Relaxed structures from a DFT study of As on Se's site in free-standing monolayer 1T-ZrSe2

They can include metastable forms and reference structures, such as a clean host or a free molecule. Learned potentials proposed many of the starting structures, and made any amorphous part.

A slab (AsSe71Zr36, net moment 1 μB), relaxed in HSE06:
108
Lattice="22.7534 0 0 -11.3767 19.705 0 0 0 19" pbc="T T F"
Se 1.901 1.09 7.937
Se 5.68 1.092 7.916
Se 9.476 1.092 7.909
Se 13.275 1.093 7.914
Se 17.067 1.093 7.93
Se 20.841 1.093 7.944
Se -0.009 4.394 7.942
Se 3.771 4.374 7.916
Se 7.579 4.376 7.902
Se 11.378 4.376 7.905
Se 15.176 4.378 7.918
Se 18.978 4.369 7.938
Se -1.895 7.662 7.931
Se 1.882 7.665 7.92
Se 5.683 7.667 7.902
Se 9.482 7.663 7.895
Se 13.28 7.662 7.906
Se 17.071 7.658 7.92
Se -3.791 10.946 7.917
Se -0.004 10.947 7.92
Se 11.379 10.95 7.899
Se 15.172 10.949 7.91
Se 3.784 10.951 7.91
Se 7.58 10.951 7.901
Se -5.69 14.235 7.913
Se -1.899 14.233 7.914
Se 1.893 14.233 7.915
Se 5.682 14.238 7.911
Se 9.477 14.235 7.906
Se 13.272 14.239 7.908
Se -7.588 17.522 7.919
Se -3.798 17.517 7.915
Se -0.003 17.516 7.913
Se 3.791 17.519 7.921
Se 7.577 17.526 7.923
Se 11.371 17.536 7.922
Zr 3.779 0.008 9.492
Zr 7.577 0.005 9.479
Zr 11.376 0.004 9.474
Zr 15.175 0.004 9.488
Zr 18.973 0.007 9.509
Zr 1.841 3.254 9.547
Zr 5.657 3.289 9.463
Zr 9.471 3.285 9.465
Zr 13.28 3.284 9.472
Zr 17.093 3.284 9.485
Zr -3.779 6.544 9.487
Zr 3.774 6.544 9.463
Zr 0 6.555 9.506
Zr 7.574 6.568 9.454
Zr 11.373 6.568 9.46
Zr 15.172 6.566 9.478
Zr -5.685 9.846 9.476
Zr -1.896 9.846 9.489
Zr 1.898 9.847 9.484
Zr 5.682 9.847 9.464
Zr 9.475 9.856 9.453
Zr 13.271 9.855 9.464
Zr -7.59 13.145 9.472
Zr -3.795 13.136 9.476
Zr 0 13.135 9.477
Zr 3.795 13.136 9.477
Zr 7.586 13.146 9.465
Zr 11.371 13.146 9.461
Zr -5.696 16.426 9.482
Zr -1.899 16.423 9.475
Zr 1.898 16.423 9.477
Zr 5.695 16.424 9.486
Zr 9.493 16.449 9.468
Zr 13.254 16.445 9.469
Zr -0.001 0.065 9.551
Zr -1.834 3.248 9.561
Se 7.584 2.196 11.03
Se 11.372 2.193 11.031
Se 15.161 2.192 11.042
Se 5.692 5.476 11.027
Se 9.479 5.478 11.022
Se 13.268 5.475 11.032
Se 17.063 5.475 11.049
Se -3.797 8.763 11.045
Se 3.801 8.76 11.031
Se 7.589 8.757 11.021
Se 11.374 8.759 11.021
Se 15.165 8.76 11.034
Se -5.692 12.045 11.035
Se -1.898 12.049 11.041
Se 1.897 12.047 11.04
Se 5.692 12.04 11.029
Se 9.483 12.039 11.024
Se 13.269 12.042 11.027
Se -7.589 15.325 11.036
Se -3.792 15.326 11.038
Se -0.003 15.328 11.037
Se 3.788 15.323 11.04
Se 7.586 15.318 11.034
Se 11.376 15.323 11.034
Se -5.679 18.606 11.045
Se -1.896 18.612 11.037
Se 1.889 18.61 11.04
As 0.009 2.186 11.105
Se 3.814 2.181 11.065
Se 18.942 2.18 11.078
Se -1.896 5.494 11.078
Se 1.909 5.503 11.066
Se 0.003 8.772 11.053
Se -9.463 18.599 11.068
Se 5.676 18.602 11.055
Se 9.462 18.585 11.069

A slab (AsSe71Zr36, charge -1), relaxed in r2SCAN+rVV10:
108
Lattice="22.7573 0 0 -11.3786 19.7084 0 0 0 19" pbc="T T F"
Se 5.681 1.085 7.912
Se 9.481 1.086 7.897
Se 13.28 1.085 7.901
Se 17.076 1.084 7.921
Se 3.766 4.367 7.922
Se 7.581 4.374 7.888
Se 11.381 4.372 7.883
Se 15.179 4.372 7.892
Se 18.993 4.364 7.928
Se -1.883 7.663 7.922
Se 1.882 7.664 7.923
Se 5.679 7.665 7.893
Se 9.479 7.663 7.875
Se 13.279 7.662 7.874
Se 17.079 7.662 7.893
Se -3.782 10.95 7.902
Se 0.001 10.948 7.917
Se 3.784 10.952 7.907
Se 7.578 10.953 7.889
Se 11.378 10.952 7.874
Se 15.18 10.951 7.883
Se -5.681 14.239 7.897
Se -1.893 14.233 7.907
Se 1.897 14.234 7.911
Se 5.682 14.241 7.906
Se 9.477 14.241 7.891
Se 13.279 14.241 7.887
Se -7.58 17.531 7.912
Se -3.792 17.518 7.908
Se 0.002 17.516 7.906
Se 3.795 17.519 7.917
Se 7.579 17.531 7.921
Se 11.377 17.548 7.919
Se 1.898 1.095 7.958
Se 20.856 1.095 7.964
Se -0.001 4.385 7.965
Zr 9.471 3.283 9.449
Zr 7.578 6.564 9.44
Zr 11.379 6.566 9.434
Zr 15.18 6.566 9.442
Zr 9.479 9.856 9.436
Zr 13.278 9.857 9.433
Zr -7.59 13.15 9.449
Zr 11.378 13.149 9.438
Zr 3.778 0.009 9.503
Zr 7.579 0.005 9.475
Zr 11.379 0.003 9.467
Zr 15.18 0.006 9.484
Zr 18.981 0.011 9.513
Zr 5.653 3.285 9.453
Zr 13.283 3.283 9.453
Zr 17.099 3.287 9.461
Zr -3.777 6.54 9.462
Zr 3.78 6.539 9.46
Zr 0.002 6.553 9.514
Zr -5.683 9.848 9.453
Zr -1.898 9.845 9.485
Zr 1.899 9.845 9.487
Zr 5.684 9.848 9.458
Zr -3.796 13.138 9.469
Zr 0.001 13.135 9.476
Zr 3.797 13.138 9.476
Zr 7.591 13.15 9.456
Zr -5.699 16.428 9.475
Zr -1.899 16.425 9.47
Zr 1.9 16.425 9.475
Zr 5.7 16.427 9.486
Zr 9.502 16.456 9.457
Zr 13.255 16.454 9.452
Zr 0.001 0.076 9.589
Zr -1.836 3.25 9.595
Zr 1.833 3.251 9.59
Se 7.595 2.197 11.022
Se 11.378 2.197 11.019
Se 15.162 2.199 11.029
Se 5.698 5.477 11.023
Se 9.485 5.48 11.006
Se 13.272 5.481 11.007
Se 17.059 5.48 11.026
Se -3.806 8.764 11.03
Se 3.806 8.762 11.031
Se 7.595 8.756 11.01
Se 11.38 8.759 10.998
Se 15.165 8.758 11.008
Se -5.696 12.042 11.019
Se 1.898 12.05 11.042
Se 5.697 12.041 11.026
Se 9.489 12.039 11.009
Se 13.271 12.039 11.005
Se -1.9 12.05 11.039
Se -7.588 15.317 11.021
Se -3.791 15.326 11.033
Se -0.002 15.33 11.036
Se 3.79 15.325 11.042
Se 7.591 15.317 11.029
Se 11.381 15.32 11.021
Se -5.672 18.604 11.046
Se -1.893 18.614 11.033
Se 1.889 18.614 11.038
As 0.003 2.187 11.126
Se 3.838 2.18 11.075
Se 18.922 2.182 11.083
Se -1.911 5.515 11.083
Se 1.912 5.514 11.081
Se 0 8.779 11.058
Se -9.452 18.58 11.074
Se 5.672 18.605 11.056
Se 9.456 18.58 11.079

A slab (AsSe71Zr36, charge -1), relaxed in HSE06:
108
Lattice="22.7534 0 0 -11.3767 19.705 0 0 0 19" pbc="T T F"
Se 5.68 1.084 7.92
Se 9.477 1.084 7.903
Se 13.275 1.085 7.904
Se 17.073 1.084 7.921
Se 3.765 4.363 7.925
Se 7.578 4.37 7.891
Se 11.377 4.37 7.885
Se 15.174 4.37 7.892
Se 18.988 4.363 7.926
Se -1.881 7.661 7.923
Se 1.881 7.662 7.922
Se 5.677 7.663 7.89
Se 9.477 7.661 7.872
Se 13.276 7.661 7.872
Se 17.075 7.662 7.891
Se -3.781 10.95 7.904
Se 0 10.947 7.918
Se 3.781 10.95 7.904
Se 7.576 10.952 7.884
Se 11.377 10.951 7.871
Se 15.177 10.952 7.884
Se -5.68 14.239 7.903
Se -1.894 14.232 7.912
Se 1.894 14.233 7.912
Se 5.68 14.24 7.903
Se 9.475 14.241 7.89
Se 13.278 14.241 7.889
Se -7.578 17.529 7.92
Se -3.792 17.516 7.916
Se 0 17.513 7.912
Se 3.793 17.516 7.918
Se 7.578 17.53 7.921
Se 11.376 17.548 7.926
Se 1.9 1.093 7.963
Se 20.853 1.094 7.964
Se 0 4.384 7.965
Zr 7.577 6.563 9.435
Zr 11.377 6.565 9.43
Zr 15.177 6.565 9.436
Zr 9.477 9.855 9.429
Zr 13.275 9.856 9.429
Zr -7.589 13.148 9.45
Zr 11.376 13.147 9.434
Zr 3.776 0.009 9.509
Zr 7.577 0.006 9.481
Zr 11.377 0.004 9.47
Zr 15.178 0.007 9.482
Zr 18.978 0.011 9.51
Zr 5.65 3.285 9.457
Zr 9.468 3.283 9.45
Zr 13.281 3.283 9.451
Zr 17.098 3.287 9.458
Zr -3.776 6.537 9.458
Zr 3.778 6.537 9.457
Zr 0.001 6.55 9.513
Zr -5.682 9.846 9.451
Zr -1.898 9.842 9.483
Zr 1.898 9.842 9.483
Zr 5.682 9.846 9.451
Zr -3.796 13.135 9.471
Zr 0 13.133 9.476
Zr 3.796 13.135 9.471
Zr 7.589 13.148 9.45
Zr -5.699 16.425 9.481
Zr -1.899 16.422 9.475
Zr 1.899 16.423 9.475
Zr 5.699 16.425 9.482
Zr 9.501 16.455 9.457
Zr 13.251 16.453 9.455
Zr 0.001 0.082 9.59
Zr -1.832 3.247 9.589
Zr 1.829 3.247 9.589
Se 7.594 2.199 11.023
Se 11.376 2.198 11.016
Se 15.159 2.2 11.023
Se 5.697 5.479 11.018
Se 9.482 5.482 11
Se 13.27 5.482 11.001
Se 17.055 5.479 11.019
Se -3.806 8.761 11.023
Se 3.806 8.761 11.023
Se 7.593 8.756 11
Se 11.376 8.758 10.989
Se 15.161 8.756 11.001
Se -5.696 12.038 11.016
Se -1.9 12.047 11.036
Se 1.899 12.047 11.036
Se 5.696 12.038 11.016
Se 9.487 12.037 11
Se 13.267 12.037 10.999
Se -7.588 15.313 11.021
Se -3.79 15.321 11.035
Se 0 15.327 11.035
Se 3.79 15.321 11.035
Se 7.588 15.313 11.023
Se 11.377 15.316 11.017
Se -5.672 18.601 11.049
Se -1.891 18.611 11.035
Se 1.89 18.611 11.035
As 0 2.191 11.129
Se 3.834 2.182 11.076
Se 18.919 2.183 11.076
Se -1.912 5.514 11.076
Se 1.912 5.514 11.076
Se 0 8.777 11.052
Se -9.453 18.578 11.075
Se 5.671 18.601 11.05
Se 9.453 18.578 11.075

A slab (AsSe71Zr36, charge -2, net moment 1 μB), relaxed in r2SCAN+rVV10:
108
Lattice="22.7573 0 0 -11.3786 19.7084 0 0 0 19" pbc="T T F"
Se 5.681 1.084 7.922
Se 9.476 1.087 7.906
Se 13.277 1.087 7.898
Se 17.075 1.085 7.916
Se 3.769 4.365 7.925
Se 7.582 4.375 7.892
Se 11.377 4.374 7.889
Se 15.176 4.374 7.885
Se 18.992 4.365 7.92
Se -1.884 7.666 7.913
Se 1.887 7.665 7.912
Se 5.68 7.665 7.894
Se 9.479 7.666 7.876
Se 13.276 7.667 7.878
Se 17.077 7.667 7.886
Se -3.785 10.955 7.896
Se -0.001 10.952 7.912
Se 3.787 10.953 7.895
Se 7.58 10.956 7.892
Se 11.378 10.956 7.877
Se 15.176 10.958 7.891
Se -5.685 14.244 7.908
Se -1.895 14.237 7.906
Se 1.894 14.237 7.909
Se 5.685 14.241 7.9
Se 9.479 14.242 7.898
Se 13.279 14.242 7.897
Se -7.58 17.531 7.922
Se -3.795 17.521 7.921
Se -0.001 17.517 7.905
Se 3.794 17.52 7.914
Se 7.582 17.529 7.915
Se 11.381 17.547 7.929
Se 1.901 1.092 7.962
Se 20.858 1.093 7.958
Se 0.002 4.384 7.956
Zr 7.578 6.568 9.447
Zr 11.377 6.569 9.441
Zr 15.177 6.568 9.44
Zr 9.48 9.858 9.444
Zr 13.277 9.859 9.443
Zr 3.78 0.008 9.516
Zr 7.583 0.006 9.489
Zr 11.382 0.002 9.472
Zr 15.182 0.005 9.48
Zr 18.983 0.005 9.509
Zr 5.653 3.288 9.462
Zr 9.471 3.285 9.459
Zr 13.283 3.284 9.454
Zr 17.1 3.286 9.454
Zr 3.779 6.544 9.463
Zr 18.976 6.543 9.456
Zr -0.001 6.559 9.505
Zr -1.897 9.846 9.478
Zr 1.9 9.847 9.478
Zr 5.686 9.85 9.458
Zr -5.684 9.85 9.456
Zr -7.589 13.149 9.463
Zr -3.794 13.137 9.474
Zr 0.003 13.135 9.474
Zr 3.797 13.136 9.472
Zr 7.59 13.149 9.461
Zr 11.377 13.147 9.453
Zr -5.696 16.425 9.49
Zr -1.898 16.423 9.478
Zr 1.901 16.424 9.475
Zr 5.698 16.424 9.485
Zr 9.502 16.451 9.463
Zr 13.257 16.45 9.466
Zr 0.004 0.075 9.589
Zr -1.836 3.252 9.587
Zr 1.833 3.253 9.588
Se 7.596 2.198 11.033
Se 11.383 2.196 11.028
Se 15.167 2.198 11.025
Se 5.697 5.48 11.031
Se 9.487 5.48 11.014
Se 13.276 5.48 11.013
Se 17.063 5.478 11.021
Se -3.802 8.759 11.026
Se 3.804 8.761 11.029
Se 7.592 8.757 11.022
Se 11.381 8.756 11.006
Se 15.167 8.755 11.017
Se -5.692 12.037 11.03
Se -1.896 12.044 11.039
Se 1.9 12.046 11.043
Se 5.696 12.038 11.027
Se 9.486 12.038 11.023
Se 13.273 12.036 11.019
Se -7.586 15.316 11.037
Se -3.787 15.321 11.049
Se 0.003 15.326 11.039
Se 3.791 15.323 11.047
Se 7.59 15.317 11.033
Se 11.378 15.32 11.038
Se -1.889 18.613 11.046
Se 1.894 18.614 11.039
As 0.002 2.19 11.124
Se 3.835 2.183 11.087
Se 18.925 2.183 11.08
Se -1.909 5.515 11.077
Se 1.909 5.514 11.077
Se 0.001 8.777 11.056
Se -9.456 18.583 11.087
Se -5.673 18.604 11.06
Se 5.673 18.604 11.057
Se 9.455 18.583 11.081

A slab (AsSe71Zr36, charge -2, net moment 1 μB), relaxed in r2SCAN+rVV10:
108
Lattice="22.7573 0 0 -11.3786 19.7084 0 0 0 19" pbc="T T F"
Se 5.681 1.085 7.925
Se 9.476 1.086 7.907
Se 13.277 1.084 7.9
Se 17.074 1.085 7.92
Se 3.767 4.365 7.931
Se 7.579 4.372 7.892
Se 11.376 4.371 7.887
Se 15.177 4.373 7.887
Se 18.992 4.365 7.926
Se -1.883 7.664 7.921
Se 1.885 7.664 7.919
Se 5.677 7.664 7.895
Se 9.478 7.664 7.871
Se 13.276 7.665 7.874
Se 17.079 7.665 7.887
Se -3.782 10.953 7.898
Se -0.001 10.951 7.917
Se 3.784 10.952 7.897
Se 7.577 10.955 7.887
Se 11.378 10.956 7.869
Se 15.178 10.957 7.887
Se -5.683 14.243 7.906
Se -1.894 14.237 7.908
Se 1.893 14.236 7.911
Se 5.683 14.242 7.898
Se 9.477 14.245 7.893
Se 13.28 14.244 7.892
Se -7.579 17.531 7.923
Se -3.795 17.521 7.921
Se -0.001 17.517 7.907
Se 3.793 17.52 7.917
Se 7.58 17.531 7.916
Se 11.38 17.548 7.929
Se 1.901 1.093 7.968
Se 20.859 1.094 7.964
Se 0.002 4.383 7.965
Zr 7.579 6.567 9.443
Zr 11.378 6.568 9.436
Zr 15.18 6.564 9.441
Zr 9.478 9.857 9.437
Zr 13.276 9.855 9.437
Zr 11.377 13.143 9.445
Zr 3.777 0.009 9.517
Zr 7.58 0.006 9.49
Zr 11.38 0.003 9.475
Zr 15.181 0.005 9.484
Zr 18.983 0.001 9.511
Zr 5.652 3.288 9.468
Zr 9.471 3.284 9.458
Zr 13.284 3.284 9.453
Zr 17.104 3.282 9.459
Zr 3.779 6.544 9.467
Zr 18.977 6.543 9.464
Zr -0.002 6.563 9.514
Zr -5.686 9.848 9.455
Zr -1.899 9.849 9.484
Zr 1.901 9.848 9.483
Zr 5.686 9.848 9.457
Zr -7.589 13.147 9.459
Zr -3.795 13.139 9.475
Zr 0.003 13.135 9.478
Zr 3.797 13.136 9.474
Zr 7.589 13.149 9.456
Zr -5.696 16.427 9.489
Zr -1.897 16.424 9.48
Zr 1.902 16.425 9.476
Zr 5.698 16.423 9.487
Zr 9.505 16.449 9.461
Zr 13.258 16.447 9.465
Zr 0.003 0.074 9.594
Zr -1.836 3.251 9.593
Zr 1.832 3.255 9.596
Se 7.598 2.198 11.034
Se 11.382 2.198 11.028
Se 15.165 2.198 11.028
Se 5.7 5.481 11.034
Se 9.487 5.482 11.011
Se 13.274 5.481 11.012
Se 17.059 5.479 11.024
Se -3.804 8.761 11.03
Se 3.807 8.762 11.032
Se 7.595 8.758 11.018
Se 11.381 8.756 11
Se 15.165 8.757 11.014
Se -5.695 12.037 11.029
Se -1.897 12.044 11.043
Se 1.901 12.047 11.048
Se 5.698 12.038 11.025
Se 9.488 12.037 11.017
Se 13.272 12.035 11.012
Se -7.588 15.314 11.034
Se -3.788 15.32 11.05
Se 0.003 15.326 11.042
Se 3.791 15.322 11.048
Se 7.591 15.314 11.031
Se 11.377 15.318 11.034
Se -1.889 18.612 11.048
Se 1.894 18.613 11.041
As 0.002 2.188 11.131
Se 3.837 2.181 11.091
Se 18.922 2.181 11.084
Se -1.911 5.515 11.085
Se 1.911 5.513 11.085
Se 0.002 8.777 11.063
Se -9.456 18.58 11.089
Se -5.671 18.601 11.062
Se 5.673 18.602 11.06
Se 9.454 18.58 11.083

A slab (AsSe71Zr36, charge +2, net moment 1 μB), relaxed in HSE06:
108
Lattice="22.7534 0 0 -11.3767 19.705 0 0 0 19" pbc="T T F"
Se 18.863 4.431 7.837
Se 4.014 4.502 7.817
Se 20.845 0.999 7.896
Se 17.02 1.114 7.924
Se 0.06 4.44 7.855
Se -1.946 7.697 7.9
Se 1.944 7.712 7.878
Se 5.789 7.709 7.932
Se -0.022 10.976 7.889
Se 3.828 10.962 7.908
Se 1.876 14.248 7.899
Se 5.699 14.202 7.921
Se -1.932 14.251 7.931
Se 11.376 17.269 7.851
Se -0.03 17.539 7.937
Se 3.764 17.523 7.908
Se 7.572 17.454 7.911
Se 5.601 1.089 8.033
Se 9.456 1.124 7.987
Se 13.248 1.123 7.973
Se 7.65 4.404 8.004
Se 11.399 4.392 8.028
Se 15.17 4.39 8.014
Se 9.531 7.662 8.03
Se 13.291 7.652 8.049
Se 17.051 7.656 8.006
Se 7.634 10.924 7.967
Se 11.403 10.909 8.035
Se 15.165 10.923 8.026
Se -3.834 10.959 7.96
Se 9.492 14.129 7.952
Se -5.73 14.24 7.986
Se 13.28 14.164 8.015
Se -3.835 17.539 7.964
Se -7.63 17.59 8.04
Se 1.639 1.23 8.343
Zr 20.722 3.365 9.196
Zr 2.161 3.715 9.364
Zr -0.015 6.663 9.384
Zr 1.887 9.912 9.422
Zr 5.634 16.401 9.448
Zr 11.148 19.25 9.424
Zr 7.5 19.673 9.423
Zr 7.595 0.012 9.523
Zr -3.804 6.623 9.546
Zr 3.909 6.755 9.466
Zr -1.896 9.895 9.471
Zr 5.722 9.905 9.515
Zr -3.792 13.144 9.515
Zr 7.555 13.08 9.528
Zr -0.016 13.166 9.468
Zr 3.764 13.154 9.453
Zr 9.377 16.225 9.498
Zr -5.692 16.405 9.525
Zr -1.916 16.433 9.501
Zr 1.864 16.422 9.478
Zr -0.007 19.702 9.524
Zr 3.758 19.684 9.493
Zr 5.766 3.315 9.558
Zr 9.504 3.295 9.589
Zr 13.26 3.282 9.584
Zr 17.014 3.266 9.559
Zr 7.645 6.586 9.591
Zr 11.406 6.568 9.62
Zr 15.18 6.562 9.615
Zr 9.509 9.835 9.607
Zr 13.288 9.827 9.621
Zr -5.694 9.865 9.577
Zr 11.391 13.074 9.605
Zr 15.173 13.109 9.593
Zr 13.288 16.331 9.575
Zr -7.543 19.681 9.709
As 0.43 1.951 10.395
Se 19.093 2.2 10.949
Se -1.828 5.367 10.933
Se 1.915 5.616 11.031
Se 0.013 8.776 11.004
Se 1.882 12.055 11.022
Se -0.013 15.33 11.05
Se 3.769 15.325 11.033
Se 5.674 18.589 11.032
Se 7.585 2.188 11.124
Se 11.39 2.163 11.132
Se 15.202 2.151 11.109
Se 3.773 2.331 11.07
Se 17.122 5.447 11.114
Se 5.68 5.533 11.079
Se -3.736 8.751 11.095
Se 3.778 8.82 11.055
Se 7.568 8.783 11.127
Se -5.654 12.041 11.128
Se 9.45 12.037 11.136
Se -1.886 12.054 11.055
Se 5.649 12.059 11.08
Se -7.574 15.321 11.133
Se -3.801 15.342 11.082
Se 7.52 15.299 11.079
Se 11.327 15.296 11.102
Se -9.593 18.547 11.097
Se 9.363 18.517 11.075
Se -1.918 18.609 11.084
Se 1.886 18.594 11.068
Se 9.489 5.47 11.166
Se 13.296 5.45 11.17
Se 11.388 8.75 11.183
Se 15.205 8.75 11.168
Se 13.285 12.031 11.172
Se -5.684 18.609 11.164

A slab (AsSe71Zr36, charge +1, net moment 2 μB), relaxed in HSE06:
108
Lattice="22.7534 0 0 -11.3767 19.705 0 0 0 19" pbc="T T F"
Se 1.937 1.074 7.775
Se 20.817 1.074 7.774
Se 0 4.424 7.778
Se 5.726 1.118 7.946
Se 17.028 1.119 7.944
Se 3.866 4.421 7.893
Se 18.887 4.422 7.891
Se -1.934 7.683 7.945
Se 1.934 7.683 7.945
Se 11.377 17.43 7.887
Se -7.585 17.473 7.944
Se 7.586 17.474 7.942
Se 9.49 1.12 8.02
Se 13.262 1.12 8.018
Se 7.602 4.401 8.039
Se 15.151 4.401 8.038
Se 5.716 7.666 8.038
Se 17.037 7.667 8.038
Se -3.819 10.944 8.018
Se 3.818 10.943 8.017
Se 0 10.952 7.984
Se -5.705 14.211 8.018
Se -1.903 14.229 8.002
Se 1.902 14.228 8.001
Se 5.704 14.21 8.015
Se 9.491 14.205 8.035
Se 13.263 14.205 8.036
Se -3.788 17.514 7.985
Se -0.001 17.524 8.003
Se 3.787 17.514 7.983
Se 11.376 4.399 8.069
Se 9.488 7.667 8.095
Se 13.265 7.667 8.095
Se 7.602 10.937 8.067
Se 11.377 10.938 8.093
Se 15.151 10.937 8.068
Zr 11.377 19.679 9.248
Zr 1.919 3.297 9.256
Zr 20.833 3.298 9.254
Zr 0 6.577 9.43
Zr -7.577 19.701 9.428
Zr 7.576 19.701 9.426
Zr 5.697 3.277 9.549
Zr 17.055 3.277 9.547
Zr -3.791 6.581 9.547
Zr 3.79 6.58 9.548
Zr -1.892 9.859 9.54
Zr 1.892 9.859 9.54
Zr -9.47 16.417 9.544
Zr -5.681 16.421 9.541
Zr 5.681 16.421 9.538
Zr 9.469 16.417 9.543
Zr -3.789 19.699 9.543
Zr 3.789 19.699 9.54
Zr 9.483 3.284 9.616
Zr 13.269 3.284 9.615
Zr 7.585 6.569 9.643
Zr 15.168 6.569 9.642
Zr -5.69 9.856 9.614
Zr 5.689 9.856 9.613
Zr -7.583 13.135 9.614
Zr -3.79 13.139 9.573
Zr 0 13.14 9.558
Zr 3.79 13.138 9.571
Zr 7.582 13.135 9.612
Zr 11.377 13.137 9.639
Zr -1.894 16.42 9.559
Zr 1.894 16.42 9.558
Zr 0 19.702 9.574
Zr 11.377 6.571 9.664
Zr 9.483 9.852 9.662
Zr 13.27 9.852 9.662
Se 3.661 2.192 10.982
Se 19.092 2.192 10.98
Se -1.835 5.359 10.981
Se 1.834 5.359 10.981
Se -9.551 18.723 10.978
Se 9.55 18.723 10.977
As 0 2.185 11.097
Se 7.54 2.175 11.131
Se 15.214 2.174 11.13
Se 5.638 5.445 11.132
Se 17.115 5.445 11.131
Se -3.757 8.727 11.129
Se 0 8.703 11.065
Se 3.757 8.728 11.129
Se -1.889 12.029 11.12
Se 1.89 12.029 11.119
Se -3.801 15.339 11.12
Se 0.001 15.326 11.121
Se 3.801 15.339 11.118
Se -7.595 15.373 11.128
Se 7.594 15.373 11.126
Se 11.376 15.385 11.128
Se -5.738 18.638 11.066
Se -1.911 18.611 11.121
Se 1.912 18.611 11.12
Se 5.737 18.638 11.063
Se 11.377 2.173 11.165
Se 9.467 5.456 11.201
Se 13.287 5.456 11.2
Se 7.561 8.756 11.199
Se 11.376 8.759 11.226
Se 15.192 8.756 11.2
Se -5.675 12.051 11.163
Se 5.675 12.051 11.161
Se 9.471 12.064 11.198
Se 13.281 12.064 11.199

A slab (AsSe71Zr36, charge +1), relaxed in HSE06:
108
Lattice="22.7534 0 0 -11.3767 19.705 0 0 0 19" pbc="T T F"
Se 20.825 0.925 7.842
Se 18.962 4.382 7.791
Se 13.239 1.097 7.922
Se 17.024 1.079 7.863
Se 15.18 4.37 7.908
Se 0.143 4.498 7.869
Se -1.894 7.705 7.881
Se 1.965 7.716 7.938
Se 13.283 7.653 7.941
Se 17.081 7.655 7.909
Se 15.177 10.934 7.946
Se -3.804 10.971 7.924
Se -0.006 10.976 7.913
Se 3.818 10.959 7.938
Se 1.874 14.241 7.914
Se 5.684 14.195 7.922
Se 9.479 14.152 7.932
Se -1.923 14.254 7.935
Se 11.372 17.346 7.918
Se 7.567 17.432 7.902
Se -0.036 17.531 7.934
Se 3.757 17.507 7.896
Se 9.432 1.108 7.975
Se 7.608 4.394 8.012
Se 11.385 4.377 7.959
Se 3.934 4.47 7.959
Se 5.751 7.696 7.965
Se 9.5 7.658 7.982
Se 7.608 10.925 7.951
Se 11.386 10.922 7.967
Se 13.274 14.199 7.982
Se -5.717 14.268 7.961
Se -3.843 17.55 7.983
Se 5.561 1.089 8.099
Se -7.635 17.637 8.083
Se 1.604 1.273 8.516
Zr -1.858 3.264 9.21
Zr 17.089 3.269 9.432
Zr -3.767 6.555 9.439
Zr -0.016 6.65 9.424
Zr 5.632 16.406 9.442
Zr 7.505 19.678 9.393
Zr 11.37 0.007 9.506
Zr 9.493 3.294 9.547
Zr 13.281 3.282 9.498
Zr 15.204 6.548 9.474
Zr 11.416 6.56 9.525
Zr 3.898 6.74 9.54
Zr -5.683 9.846 9.493
Zr 13.3 9.823 9.514
Zr -1.906 9.88 9.478
Zr 1.88 9.909 9.47
Zr 5.72 9.901 9.531
Zr -3.801 13.139 9.502
Zr 7.559 13.085 9.512
Zr 11.4 13.082 9.549
Zr 15.166 13.121 9.524
Zr -0.022 13.165 9.485
Zr 3.763 13.154 9.475
Zr 9.385 16.243 9.496
Zr -5.71 16.412 9.542
Zr -1.927 16.439 9.506
Zr 1.86 16.426 9.478
Zr 11.118 19.331 9.542
Zr 3.764 19.7 9.463
Zr 7.582 0.024 9.554
Zr 5.726 3.31 9.625
Zr 2.091 3.694 9.587
Zr 7.644 6.576 9.58
Zr 9.514 9.833 9.554
Zr 13.269 16.376 9.591
Zr -7.57 19.695 9.822
As 0.313 1.998 10.581
Se 19.084 2.194 10.912
Se -1.847 5.358 10.925
Se 15.227 2.181 11.018
Se 17.12 5.439 11.008
Se -3.764 8.712 11.024
Se -0.008 8.796 11.033
Se 3.767 15.334 11.038
Se 1.888 18.611 11.048
Se 5.658 18.596 11.008
Se 7.634 2.193 11.138
Se 11.416 2.184 11.078
Se 9.524 5.477 11.119
Se 13.32 5.46 11.064
Se 5.711 5.551 11.13
Se 11.412 8.742 11.096
Se 15.202 8.727 11.059
Se 3.79 8.84 11.102
Se 7.597 8.787 11.109
Se -5.671 12.014 11.068
Se 9.466 12.028 11.092
Se 13.288 12.01 11.096
Se -1.905 12.054 11.054
Se 1.879 12.071 11.051
Se 5.663 12.066 11.086
Se -7.571 15.281 11.115
Se -3.804 15.332 11.08
Se -0.016 15.338 11.056
Se 7.519 15.295 11.07
Se 11.317 15.271 11.093
Se 9.3 18.514 11.115
Se -1.905 18.613 11.085
Se 3.847 2.321 11.196
Se 1.885 5.68 11.155
Se -9.578 18.489 11.17
Se -5.665 18.591 11.209
